Relaxed structures from a DFT study of an adlayer of atomic C on Ir(111)

They can include metastable forms and reference structures, such as a clean host or a free molecule. Learned potentials proposed many of the starting structures, and made any amorphous part.

A slab (C6Ir96), relaxed in rev-vdW-DF2 with the first 64 atoms held:
102
Lattice="10.9144 0 0 -5.4572 9.4522 0 0 0 27.5" pbc="T T F"
Ir 1.364 0.788 6
Ir 4.093 0.788 6
Ir 6.822 0.788 6
Ir 9.55 0.788 6
Ir 0 3.151 6
Ir 2.729 3.151 6
Ir 5.457 3.151 6
Ir 8.186 3.151 6
Ir -1.364 5.514 6
Ir 1.364 5.514 6
Ir 4.093 5.514 6
Ir 6.822 5.514 6
Ir -2.729 7.877 6
Ir 0 7.877 6
Ir 2.729 7.877 6
Ir 5.457 7.877 6
Ir 0 0 8.228
Ir 2.729 0 8.228
Ir 5.457 0 8.228
Ir 8.186 0 8.228
Ir -1.364 2.363 8.228
Ir 1.364 2.363 8.228
Ir 4.093 2.363 8.228
Ir 6.822 2.363 8.228
Ir -2.729 4.726 8.228
Ir 0 4.726 8.228
Ir 2.729 4.726 8.228
Ir 5.457 4.726 8.228
Ir -4.093 7.089 8.228
Ir -1.364 7.089 8.228
Ir 1.364 7.089 8.228
Ir 4.093 7.089 8.228
Ir 0 1.575 10.456
Ir 2.729 1.575 10.456
Ir 5.457 1.575 10.456
Ir 8.186 1.575 10.456
Ir -1.364 3.938 10.456
Ir 1.364 3.938 10.456
Ir 4.093 3.938 10.456
Ir 6.822 3.938 10.456
Ir -2.729 6.301 10.456
Ir 0 6.301 10.456
Ir 2.729 6.301 10.456
Ir 5.457 6.301 10.456
Ir -4.093 8.665 10.456
Ir -1.364 8.665 10.456
Ir 1.364 8.665 10.456
Ir 4.093 8.665 10.456
Ir 1.364 0.788 12.684
Ir 4.093 0.788 12.684
Ir 6.822 0.788 12.684
Ir 9.55 0.788 12.684
Ir 0 3.151 12.684
Ir 2.729 3.151 12.684
Ir 5.457 3.151 12.684
Ir 8.186 3.151 12.684
Ir -1.364 5.514 12.684
Ir 1.364 5.514 12.684
Ir 4.093 5.514 12.684
Ir 6.822 5.514 12.684
Ir -2.729 7.877 12.684
Ir 0 7.877 12.684
Ir 2.729 7.877 12.684
Ir 5.457 7.877 12.684
Ir 2.74 0.002 14.91
Ir -1.339 2.373 14.898
Ir 1.364 2.373 14.868
Ir 4.094 2.362 14.9
Ir 6.827 2.352 14.906
Ir -2.735 4.737 14.911
Ir 0.011 4.719 14.868
Ir 2.738 4.723 14.937
Ir 5.462 4.734 14.885
Ir -1.348 7.085 14.915
Ir 1.37 7.079 14.91
Ir 4.106 7.08 14.882
Ir 6.812 7.079 14.876
Ir -5.443 9.434 14.912
Ir 0.002 9.447 14.854
Ir 2.727 9.45 14.903
Ir 2.762 1.556 17.143
Ir 5.477 1.593 17.149
Ir 8.251 1.6 17.097
Ir 4.085 3.873 17.143
Ir -2.673 6.3 17.135
Ir 2.695 6.302 17.145
Ir 1.406 8.647 17.141
Ir -4.053 8.702 17.138
Ir -0.036 1.516 17.161
Ir 6.88 3.847 17.157
Ir -1.421 3.918 17.162
Ir 0.01 6.313 17.154
Ir -1.367 8.648 17.157
Ir 4.061 8.741 17.161
Ir 1.399 3.945 17.262
Ir 5.463 6.284 17.337
C 0.03 9.446 18.244
C 1.372 2.216 18.285
C 5.476 4.495 18.297
C -0.11 4.782 18.294
C -3.9 7.192 18.301
C 3.912 7.206 18.302

A slab (C7Ir96), relaxed in rev-vdW-DF2 with the first 64 atoms held:
103
Lattice="10.9144 0 0 -5.4572 9.4522 0 0 0 27.5" pbc="T T F"
Ir 1.364 0.788 6
Ir 4.093 0.788 6
Ir 6.822 0.788 6
Ir 9.55 0.788 6
Ir 0 3.151 6
Ir 2.729 3.151 6
Ir 5.457 3.151 6
Ir 8.186 3.151 6
Ir -1.364 5.514 6
Ir 1.364 5.514 6
Ir 4.093 5.514 6
Ir 6.822 5.514 6
Ir -2.729 7.877 6
Ir 0 7.877 6
Ir 2.729 7.877 6
Ir 5.457 7.877 6
Ir 0 0 8.228
Ir 2.729 0 8.228
Ir 5.457 0 8.228
Ir 8.186 0 8.228
Ir -1.364 2.363 8.228
Ir 1.364 2.363 8.228
Ir 4.093 2.363 8.228
Ir 6.822 2.363 8.228
Ir -2.729 4.726 8.228
Ir 0 4.726 8.228
Ir 2.729 4.726 8.228
Ir 5.457 4.726 8.228
Ir -4.093 7.089 8.228
Ir -1.364 7.089 8.228
Ir 1.364 7.089 8.228
Ir 4.093 7.089 8.228
Ir 0 1.575 10.456
Ir 2.729 1.575 10.456
Ir 5.457 1.575 10.456
Ir 8.186 1.575 10.456
Ir -1.364 3.938 10.456
Ir 1.364 3.938 10.456
Ir 4.093 3.938 10.456
Ir 6.822 3.938 10.456
Ir -2.729 6.301 10.456
Ir 0 6.301 10.456
Ir 2.729 6.301 10.456
Ir 5.457 6.301 10.456
Ir -4.093 8.665 10.456
Ir -1.364 8.665 10.456
Ir 1.364 8.665 10.456
Ir 4.093 8.665 10.456
Ir 1.364 0.788 12.684
Ir 4.093 0.788 12.684
Ir 6.822 0.788 12.684
Ir 9.55 0.788 12.684
Ir 0 3.151 12.684
Ir 2.729 3.151 12.684
Ir 5.457 3.151 12.684
Ir 8.186 3.151 12.684
Ir -1.364 5.514 12.684
Ir 1.364 5.514 12.684
Ir 4.093 5.514 12.684
Ir 6.822 5.514 12.684
Ir -2.729 7.877 12.684
Ir 0 7.877 12.684
Ir 2.729 7.877 12.684
Ir 5.457 7.877 12.684
Ir 5.464 0.001 14.847
Ir 2.736 0.007 14.902
Ir -1.351 2.371 14.902
Ir 1.354 2.376 14.865
Ir 4.091 2.362 14.889
Ir 6.834 2.355 14.916
Ir 0.001 4.716 14.877
Ir 2.731 4.72 14.933
Ir 5.464 4.729 14.893
Ir 8.177 4.723 14.934
Ir -1.354 7.086 14.902
Ir 1.37 7.085 14.905
Ir 4.111 7.077 14.876
Ir 6.813 7.075 14.873
Ir -5.446 9.435 14.906
Ir 2.73 9.44 14.885
Ir 2.77 1.562 17.137
Ir 5.439 1.581 17.131
Ir 4.077 3.883 17.135
Ir -2.671 6.343 17.134
Ir 2.699 6.314 17.134
Ir 0.016 6.358 17.138
Ir -4.048 8.719 17.131
Ir 1.416 8.669 17.137
Ir 0.002 1.514 17.151
Ir 8.236 1.549 17.196
Ir -1.368 8.65 17.155
Ir 4.073 8.747 17.153
Ir 6.833 3.875 17.315
Ir -1.382 3.984 17.325
Ir 1.396 3.96 17.255
Ir 5.474 6.3 17.336
C 5.48 0.007 18.248
C 1.384 2.221 18.284
C 0.028 4.893 18.344
C -3.899 7.22 18.308
C 3.901 7.225 18.3
C 8.243 2.997 18.419
C 5.348 4.573 18.358

A slab (C7Ir96), relaxed in rev-vdW-DF2 with the first 64 atoms held:
103
Lattice="10.9144 0 0 -5.4572 9.4522 0 0 0 27.5" pbc="T T F"
Ir 1.364 0.788 6
Ir 4.093 0.788 6
Ir 6.822 0.788 6
Ir 9.55 0.788 6
Ir 0 3.151 6
Ir 2.729 3.151 6
Ir 5.457 3.151 6
Ir 8.186 3.151 6
Ir -1.364 5.514 6
Ir 1.364 5.514 6
Ir 4.093 5.514 6
Ir 6.822 5.514 6
Ir -2.729 7.877 6
Ir 0 7.877 6
Ir 2.729 7.877 6
Ir 5.457 7.877 6
Ir 0 0 8.228
Ir 2.729 0 8.228
Ir 5.457 0 8.228
Ir 8.186 0 8.228
Ir -1.364 2.363 8.228
Ir 1.364 2.363 8.228
Ir 4.093 2.363 8.228
Ir 6.822 2.363 8.228
Ir -2.729 4.726 8.228
Ir 0 4.726 8.228
Ir 2.729 4.726 8.228
Ir 5.457 4.726 8.228
Ir -4.093 7.089 8.228
Ir -1.364 7.089 8.228
Ir 1.364 7.089 8.228
Ir 4.093 7.089 8.228
Ir 0 1.575 10.456
Ir 2.729 1.575 10.456
Ir 5.457 1.575 10.456
Ir 8.186 1.575 10.456
Ir -1.364 3.938 10.456
Ir 1.364 3.938 10.456
Ir 4.093 3.938 10.456
Ir 6.822 3.938 10.456
Ir -2.729 6.301 10.456
Ir 0 6.301 10.456
Ir 2.729 6.301 10.456
Ir 5.457 6.301 10.456
Ir -4.093 8.665 10.456
Ir -1.364 8.665 10.456
Ir 1.364 8.665 10.456
Ir 4.093 8.665 10.456
Ir 1.364 0.788 12.684
Ir 4.093 0.788 12.684
Ir 6.822 0.788 12.684
Ir 9.55 0.788 12.684
Ir 0 3.151 12.684
Ir 2.729 3.151 12.684
Ir 5.457 3.151 12.684
Ir 8.186 3.151 12.684
Ir -1.364 5.514 12.684
Ir 1.364 5.514 12.684
Ir 4.093 5.514 12.684
Ir 6.822 5.514 12.684
Ir -2.729 7.877 12.684
Ir 0 7.877 12.684
Ir 2.729 7.877 12.684
Ir 5.457 7.877 12.684
Ir 5.474 0.006 14.876
Ir 8.172 0.008 14.873
Ir 6.825 2.345 14.876
Ir 1.369 2.365 14.862
Ir 4.098 2.36 14.947
Ir 9.549 2.352 14.912
Ir -2.721 4.718 14.906
Ir 0.019 4.715 14.899
Ir 2.73 4.721 14.862
Ir 5.464 4.725 14.896
Ir -4.082 7.083 14.861
Ir -1.353 7.086 14.906
Ir 1.373 7.095 14.912
Ir 4.096 7.087 14.907
Ir -2.724 9.447 14.896
Ir -5.454 9.451 14.907
Ir -0.034 1.544 17.132
Ir 2.729 1.52 17.135
Ir 4.141 3.966 17.135
Ir 6.807 3.993 17.125
Ir 2.739 6.346 17.132
Ir -1.419 8.649 17.125
Ir 4.131 8.642 17.125
Ir -1.358 3.944 17.19
Ir 1.372 3.934 17.242
Ir -0.002 6.293 17.19
Ir 5.446 6.297 17.157
Ir -4.094 8.676 17.157
Ir 5.401 1.608 17.276
Ir 8.235 1.624 17.256
Ir -2.703 6.286 17.328
Ir 1.347 8.598 17.255
C 1.35 2.239 18.273
C 6.809 2.534 18.309
C 2.829 4.801 18.273
C 6.731 7.141 18.322
C -0.154 9.377 18.309
C 2.842 9.386 18.29
C -1.231 5.436 18.404

A slab (C7Ir96), relaxed in rev-vdW-DF2 with the first 64 atoms held:
103
Lattice="10.9144 0 0 -5.4572 9.4522 0 0 0 27.5" pbc="T T F"
Ir 1.364 0.788 6
Ir 4.093 0.788 6
Ir 6.822 0.788 6
Ir 9.55 0.788 6
Ir 0 3.151 6
Ir 2.729 3.151 6
Ir 5.457 3.151 6
Ir 8.186 3.151 6
Ir -1.364 5.514 6
Ir 1.364 5.514 6
Ir 4.093 5.514 6
Ir 6.822 5.514 6
Ir -2.729 7.877 6
Ir 0 7.877 6
Ir 2.729 7.877 6
Ir 5.457 7.877 6
Ir 0 0 8.228
Ir 2.729 0 8.228
Ir 5.457 0 8.228
Ir 8.186 0 8.228
Ir -1.364 2.363 8.228
Ir 1.364 2.363 8.228
Ir 4.093 2.363 8.228
Ir 6.822 2.363 8.228
Ir -2.729 4.726 8.228
Ir 0 4.726 8.228
Ir 2.729 4.726 8.228
Ir 5.457 4.726 8.228
Ir -4.093 7.089 8.228
Ir -1.364 7.089 8.228
Ir 1.364 7.089 8.228
Ir 4.093 7.089 8.228
Ir 0 1.575 10.456
Ir 2.729 1.575 10.456
Ir 5.457 1.575 10.456
Ir 8.186 1.575 10.456
Ir -1.364 3.938 10.456
Ir 1.364 3.938 10.456
Ir 4.093 3.938 10.456
Ir 6.822 3.938 10.456
Ir -2.729 6.301 10.456
Ir 0 6.301 10.456
Ir 2.729 6.301 10.456
Ir 5.457 6.301 10.456
Ir -4.093 8.665 10.456
Ir -1.364 8.665 10.456
Ir 1.364 8.665 10.456
Ir 4.093 8.665 10.456
Ir 1.364 0.788 12.684
Ir 4.093 0.788 12.684
Ir 6.822 0.788 12.684
Ir 9.55 0.788 12.684
Ir 0 3.151 12.684
Ir 2.729 3.151 12.684
Ir 5.457 3.151 12.684
Ir 8.186 3.151 12.684
Ir -1.364 5.514 12.684
Ir 1.364 5.514 12.684
Ir 4.093 5.514 12.684
Ir 6.822 5.514 12.684
Ir -2.729 7.877 12.684
Ir 0 7.877 12.684
Ir 2.729 7.877 12.684
Ir 5.457 7.877 12.684
Ir 5.474 0.006 14.879
Ir 8.174 0.007 14.873
Ir 6.825 2.346 14.879
Ir -1.361 2.357 14.939
Ir 1.369 2.373 14.876
Ir 4.1 2.359 14.944
Ir -2.723 4.719 14.903
Ir 0.016 4.717 14.873
Ir 2.723 4.717 14.876
Ir 5.466 4.719 14.905
Ir -4.088 7.086 14.852
Ir -1.355 7.088 14.903
Ir 1.372 7.089 14.939
Ir 4.097 7.089 14.9
Ir -5.455 9.449 14.9
Ir -2.718 9.448 14.905
Ir -0.006 1.509 17.141
Ir 2.751 1.515 17.14
Ir -1.395 3.941 17.143
Ir 4.156 3.95 17.14
Ir 6.838 3.993 17.14
Ir -0.017 6.327 17.143
Ir 2.784 6.34 17.141
Ir -1.403 8.623 17.14
Ir 4.147 8.633 17.133
Ir -2.691 6.28 17.151
Ir 5.453 6.286 17.158
Ir -4.082 8.676 17.158
Ir 5.419 1.598 17.282
Ir 8.248 1.603 17.271
Ir 1.387 3.926 17.347
Ir 1.372 8.597 17.271
C 1.372 2.139 18.314
C 6.827 2.518 18.317
C -0.174 4.827 18.319
C 2.927 4.832 18.314
C -4.073 7.078 18.263
C -0.131 9.37 18.317
C 2.87 9.371 18.317

A slab (C7Ir96), relaxed in rev-vdW-DF2 with the first 64 atoms held:
103
Lattice="10.9144 0 0 -5.4572 9.4522 0 0 0 27.5" pbc="T T F"
Ir 1.364 0.788 6
Ir 4.093 0.788 6
Ir 6.822 0.788 6
Ir 9.55 0.788 6
Ir 0 3.151 6
Ir 2.729 3.151 6
Ir 5.457 3.151 6
Ir 8.186 3.151 6
Ir -1.364 5.514 6
Ir 1.364 5.514 6
Ir 4.093 5.514 6
Ir 6.822 5.514 6
Ir -2.729 7.877 6
Ir 0 7.877 6
Ir 2.729 7.877 6
Ir 5.457 7.877 6
Ir 0 0 8.228
Ir 2.729 0 8.228
Ir 5.457 0 8.228
Ir 8.186 0 8.228
Ir -1.364 2.363 8.228
Ir 1.364 2.363 8.228
Ir 4.093 2.363 8.228
Ir 6.822 2.363 8.228
Ir -2.729 4.726 8.228
Ir 0 4.726 8.228
Ir 2.729 4.726 8.228
Ir 5.457 4.726 8.228
Ir -4.093 7.089 8.228
Ir -1.364 7.089 8.228
Ir 1.364 7.089 8.228
Ir 4.093 7.089 8.228
Ir 0 1.575 10.456
Ir 2.729 1.575 10.456
Ir 5.457 1.575 10.456
Ir 8.186 1.575 10.456
Ir -1.364 3.938 10.456
Ir 1.364 3.938 10.456
Ir 4.093 3.938 10.456
Ir 6.822 3.938 10.456
Ir -2.729 6.301 10.456
Ir 0 6.301 10.456
Ir 2.729 6.301 10.456
Ir 5.457 6.301 10.456
Ir -4.093 8.665 10.456
Ir -1.364 8.665 10.456
Ir 1.364 8.665 10.456
Ir 4.093 8.665 10.456
Ir 1.364 0.788 12.684
Ir 4.093 0.788 12.684
Ir 6.822 0.788 12.684
Ir 9.55 0.788 12.684
Ir 0 3.151 12.684
Ir 2.729 3.151 12.684
Ir 5.457 3.151 12.684
Ir 8.186 3.151 12.684
Ir -1.364 5.514 12.684
Ir 1.364 5.514 12.684
Ir 4.093 5.514 12.684
Ir 6.822 5.514 12.684
Ir -2.729 7.877 12.684
Ir 0 7.877 12.684
Ir 2.729 7.877 12.684
Ir 5.457 7.877 12.684
Ir -1.352 2.357 14.902
Ir 1.363 2.357 14.859
Ir 4.102 2.362 14.901
Ir 6.831 2.353 14.909
Ir 0.014 4.717 14.89
Ir 2.735 4.734 14.909
Ir 5.469 4.73 14.87
Ir 8.181 4.727 14.906
Ir -4.089 7.082 14.879
Ir -1.345 7.102 14.912
Ir 1.364 7.097 14.868
Ir 4.116 7.087 14.924
Ir -5.452 9.447 14.875
Ir -2.745 9.449 14.919
Ir 0.011 9.444 14.859
Ir 2.732 9.438 14.909
Ir 2.762 1.581 17.133
Ir 5.43 1.583 17.13
Ir 4.06 3.907 17.139
Ir 1.37 3.991 17.131
Ir 2.76 6.285 17.142
Ir 4.047 8.64 17.133
Ir -1.404 8.661 17.143
Ir -0.005 1.6 17.217
Ir 8.194 1.563 17.193
Ir -1.378 3.975 17.201
Ir -0.039 6.228 17.156
Ir -2.652 6.308 17.153
Ir -4.08 8.665 17.235
Ir 6.836 3.867 17.316
Ir 5.452 6.266 17.256
Ir 1.391 8.682 17.25
C 5.341 0.067 18.288
C 1.47 2.45 18.267
C 5.355 4.606 18.343
C -3.956 7.034 18.321
C 1.363 6.963 18.268
C 5.322 9.433 18.297
C 8.327 3.061 18.398

A slab (C8Ir96), relaxed in rev-vdW-DF2 with the first 64 atoms held:
104
Lattice="10.9144 0 0 -5.4572 9.4522 0 0 0 27.5" pbc="T T F"
Ir 1.364 0.788 6
Ir 4.093 0.788 6
Ir 6.822 0.788 6
Ir 9.55 0.788 6
Ir 0 3.151 6
Ir 2.729 3.151 6
Ir 5.457 3.151 6
Ir 8.186 3.151 6
Ir -1.364 5.514 6
Ir 1.364 5.514 6
Ir 4.093 5.514 6
Ir 6.822 5.514 6
Ir -2.729 7.877 6
Ir 0 7.877 6
Ir 2.729 7.877 6
Ir 5.457 7.877 6
Ir 0 0 8.228
Ir 2.729 0 8.228
Ir 5.457 0 8.228
Ir 8.186 0 8.228
Ir -1.364 2.363 8.228
Ir 1.364 2.363 8.228
Ir 4.093 2.363 8.228
Ir 6.822 2.363 8.228
Ir -2.729 4.726 8.228
Ir 0 4.726 8.228
Ir 2.729 4.726 8.228
Ir 5.457 4.726 8.228
Ir -4.093 7.089 8.228
Ir -1.364 7.089 8.228
Ir 1.364 7.089 8.228
Ir 4.093 7.089 8.228
Ir 0 1.575 10.456
Ir 2.729 1.575 10.456
Ir 5.457 1.575 10.456
Ir 8.186 1.575 10.456
Ir -1.364 3.938 10.456
Ir 1.364 3.938 10.456
Ir 4.093 3.938 10.456
Ir 6.822 3.938 10.456
Ir -2.729 6.301 10.456
Ir 0 6.301 10.456
Ir 2.729 6.301 10.456
Ir 5.457 6.301 10.456
Ir -4.093 8.665 10.456
Ir -1.364 8.665 10.456
Ir 1.364 8.665 10.456
Ir 4.093 8.665 10.456
Ir 1.364 0.788 12.684
Ir 4.093 0.788 12.684
Ir 6.822 0.788 12.684
Ir 9.55 0.788 12.684
Ir 0 3.151 12.684
Ir 2.729 3.151 12.684
Ir 5.457 3.151 12.684
Ir 8.186 3.151 12.684
Ir -1.364 5.514 12.684
Ir 1.364 5.514 12.684
Ir 4.093 5.514 12.684
Ir 6.822 5.514 12.684
Ir -2.729 7.877 12.684
Ir 0 7.877 12.684
Ir 2.729 7.877 12.684
Ir 5.457 7.877 12.684
Ir -1.35 2.36 14.916
Ir 1.362 2.365 14.866
Ir 4.097 2.367 14.893
Ir 6.83 2.355 14.895
Ir 0.001 4.72 14.884
Ir 2.717 4.731 14.917
Ir 5.466 4.728 14.869
Ir 8.181 4.728 14.934
Ir -4.087 7.083 14.871
Ir -1.342 7.09 14.915
Ir 1.361 7.088 14.873
Ir 4.119 7.084 14.916
Ir -5.452 9.447 14.868
Ir -2.739 9.448 14.917
Ir 0.009 9.444 14.855
Ir 2.73 9.434 14.89
Ir 2.778 1.569 17.125
Ir 5.428 1.599 17.12
Ir 4.047 3.913 17.137
Ir -2.667 6.324 17.142
Ir 2.783 6.308 17.136
Ir 4.057 8.647 17.126
Ir 0.011 1.569 17.217
Ir 8.206 1.552 17.18
Ir 1.384 3.962 17.229
Ir 0.001 6.334 17.236
Ir -4.066 8.664 17.23
Ir -1.389 8.666 17.153
Ir 1.406 8.729 17.228
Ir -1.407 3.947 17.312
Ir 6.813 3.872 17.314
Ir 5.461 6.267 17.254
C 5.339 0.104 18.296
C 1.494 2.308 18.311
C 5.325 4.626 18.348
C -3.958 7.031 18.327
C 1.522 7.104 18.311
C 5.334 9.402 18.31
C 8.172 2.975 18.43
C -0.021 4.756 18.374

A slab (C8Ir96), relaxed in rev-vdW-DF2 with the first 64 atoms held:
104
Lattice="10.9144 0 0 -5.4572 9.4522 0 0 0 27.5" pbc="T T F"
Ir 1.364 0.788 6
Ir 4.093 0.788 6
Ir 6.822 0.788 6
Ir 9.55 0.788 6
Ir 0 3.151 6
Ir 2.729 3.151 6
Ir 5.457 3.151 6
Ir 8.186 3.151 6
Ir -1.364 5.514 6
Ir 1.364 5.514 6
Ir 4.093 5.514 6
Ir 6.822 5.514 6
Ir -2.729 7.877 6
Ir 0 7.877 6
Ir 2.729 7.877 6
Ir 5.457 7.877 6
Ir 0 0 8.228
Ir 2.729 0 8.228
Ir 5.457 0 8.228
Ir 8.186 0 8.228
Ir -1.364 2.363 8.228
Ir 1.364 2.363 8.228
Ir 4.093 2.363 8.228
Ir 6.822 2.363 8.228
Ir -2.729 4.726 8.228
Ir 0 4.726 8.228
Ir 2.729 4.726 8.228
Ir 5.457 4.726 8.228
Ir -4.093 7.089 8.228
Ir -1.364 7.089 8.228
Ir 1.364 7.089 8.228
Ir 4.093 7.089 8.228
Ir 0 1.575 10.456
Ir 2.729 1.575 10.456
Ir 5.457 1.575 10.456
Ir 8.186 1.575 10.456
Ir -1.364 3.938 10.456
Ir 1.364 3.938 10.456
Ir 4.093 3.938 10.456
Ir 6.822 3.938 10.456
Ir -2.729 6.301 10.456
Ir 0 6.301 10.456
Ir 2.729 6.301 10.456
Ir 5.457 6.301 10.456
Ir -4.093 8.665 10.456
Ir -1.364 8.665 10.456
Ir 1.364 8.665 10.456
Ir 4.093 8.665 10.456
Ir 1.364 0.788 12.684
Ir 4.093 0.788 12.684
Ir 6.822 0.788 12.684
Ir 9.55 0.788 12.684
Ir 0 3.151 12.684
Ir 2.729 3.151 12.684
Ir 5.457 3.151 12.684
Ir 8.186 3.151 12.684
Ir -1.364 5.514 12.684
Ir 1.364 5.514 12.684
Ir 4.093 5.514 12.684
Ir 6.822 5.514 12.684
Ir -2.729 7.877 12.684
Ir 0 7.877 12.684
Ir 2.729 7.877 12.684
Ir 5.457 7.877 12.684
Ir -1.351 2.356 14.911
Ir 1.353 2.367 14.869
Ir 4.101 2.365 14.892
Ir 6.834 2.353 14.899
Ir 0 4.717 14.871
Ir 2.724 4.712 14.891
Ir 5.466 4.726 14.869
Ir 8.181 4.726 14.932
Ir -4.091 7.09 14.868
Ir -1.357 7.095 14.885
Ir 1.37 7.084 14.892
Ir 4.115 7.081 14.917
Ir 0.012 9.45 14.857
Ir 2.734 9.433 14.899
Ir 5.46 9.443 14.882
Ir -2.736 9.451 14.919
Ir 2.777 1.59 17.122
Ir 5.441 1.591 17.121
Ir 4.045 3.92 17.12
Ir -2.668 6.344 17.124
Ir -0.015 6.367 17.116
Ir 0.018 1.611 17.215
Ir 8.209 1.617 17.173
Ir 1.398 4.026 17.225
Ir 2.749 6.305 17.17
Ir 5.482 6.271 17.234
Ir -4.069 8.696 17.225
Ir -1.38 8.67 17.153
Ir 6.823 3.879 17.311
Ir -1.394 3.984 17.33
Ir 1.382 8.684 17.307
Ir 4.054 8.678 17.294
C 5.351 0.098 18.31
C 1.519 2.384 18.299
C 5.327 4.638 18.327
C -0.007 4.933 18.341
C -3.962 7.042 18.311
C 10.889 0.042 18.358
C 2.696 7.73 18.418
C 8.205 3.015 18.455

A slab (C8Ir96), relaxed in rev-vdW-DF2 with the first 64 atoms held:
104
Lattice="10.9144 0 0 -5.4572 9.4522 0 0 0 27.5" pbc="T T F"
Ir 1.364 0.788 6
Ir 4.093 0.788 6
Ir 6.822 0.788 6
Ir 9.55 0.788 6
Ir 0 3.151 6
Ir 2.729 3.151 6
Ir 5.457 3.151 6
Ir 8.186 3.151 6
Ir -1.364 5.514 6
Ir 1.364 5.514 6
Ir 4.093 5.514 6
Ir 6.822 5.514 6
Ir -2.729 7.877 6
Ir 0 7.877 6
Ir 2.729 7.877 6
Ir 5.457 7.877 6
Ir 0 0 8.228
Ir 2.729 0 8.228
Ir 5.457 0 8.228
Ir 8.186 0 8.228
Ir -1.364 2.363 8.228
Ir 1.364 2.363 8.228
Ir 4.093 2.363 8.228
Ir 6.822 2.363 8.228
Ir -2.729 4.726 8.228
Ir 0 4.726 8.228
Ir 2.729 4.726 8.228
Ir 5.457 4.726 8.228
Ir -4.093 7.089 8.228
Ir -1.364 7.089 8.228
Ir 1.364 7.089 8.228
Ir 4.093 7.089 8.228
Ir 0 1.575 10.456
Ir 2.729 1.575 10.456
Ir 5.457 1.575 10.456
Ir 8.186 1.575 10.456
Ir -1.364 3.938 10.456
Ir 1.364 3.938 10.456
Ir 4.093 3.938 10.456
Ir 6.822 3.938 10.456
Ir -2.729 6.301 10.456
Ir 0 6.301 10.456
Ir 2.729 6.301 10.456
Ir 5.457 6.301 10.456
Ir -4.093 8.665 10.456
Ir -1.364 8.665 10.456
Ir 1.364 8.665 10.456
Ir 4.093 8.665 10.456
Ir 1.364 0.788 12.684
Ir 4.093 0.788 12.684
Ir 6.822 0.788 12.684
Ir 9.55 0.788 12.684
Ir 0 3.151 12.684
Ir 2.729 3.151 12.684
Ir 5.457 3.151 12.684
Ir 8.186 3.151 12.684
Ir -1.364 5.514 12.684
Ir 1.364 5.514 12.684
Ir 4.093 5.514 12.684
Ir 6.822 5.514 12.684
Ir -2.729 7.877 12.684
Ir 0 7.877 12.684
Ir 2.729 7.877 12.684
Ir 5.457 7.877 12.684
Ir 5.471 0.001 14.854
Ir 8.189 0 14.881
Ir -1.354 2.368 14.926
Ir 1.353 2.37 14.855
Ir 4.09 2.36 14.88
Ir 6.834 2.356 14.924
Ir 0.003 4.717 14.871
Ir 2.722 4.718 14.916
Ir 5.461 4.731 14.896
Ir 8.18 4.724 14.918
Ir -1.354 7.084 14.891
Ir 1.372 7.101 14.909
Ir 4.102 7.086 14.887
Ir 6.812 7.075 14.868
Ir 5.452 9.433 14.911
Ir -2.726 9.45 14.901
Ir 0.028 1.519 17.14
Ir 2.767 1.545 17.133
Ir 5.411 1.579 17.124
Ir 4.056 3.868 17.127
Ir -2.658 6.339 17.125
Ir 2.718 6.283 17.127
Ir 0.029 6.365 17.137
Ir -1.394 8.639 17.147
Ir -4.063 8.699 17.139
Ir 1.355 8.657 17.242
Ir 4.128 8.67 17.235
Ir 8.249 1.579 17.301
Ir 6.825 3.851 17.306
Ir -1.354 4.003 17.304
Ir 1.399 3.952 17.252
Ir 5.514 6.249 17.327
C 5.311 0.075 18.298
C 1.387 2.22 18.29
C 0.063 4.905 18.346
C 3.955 7.016 18.338
C -3.877 7.2 18.315
C 8.254 3.17 18.444
C 5.327 4.518 18.363
C 2.729 9.438 18.39
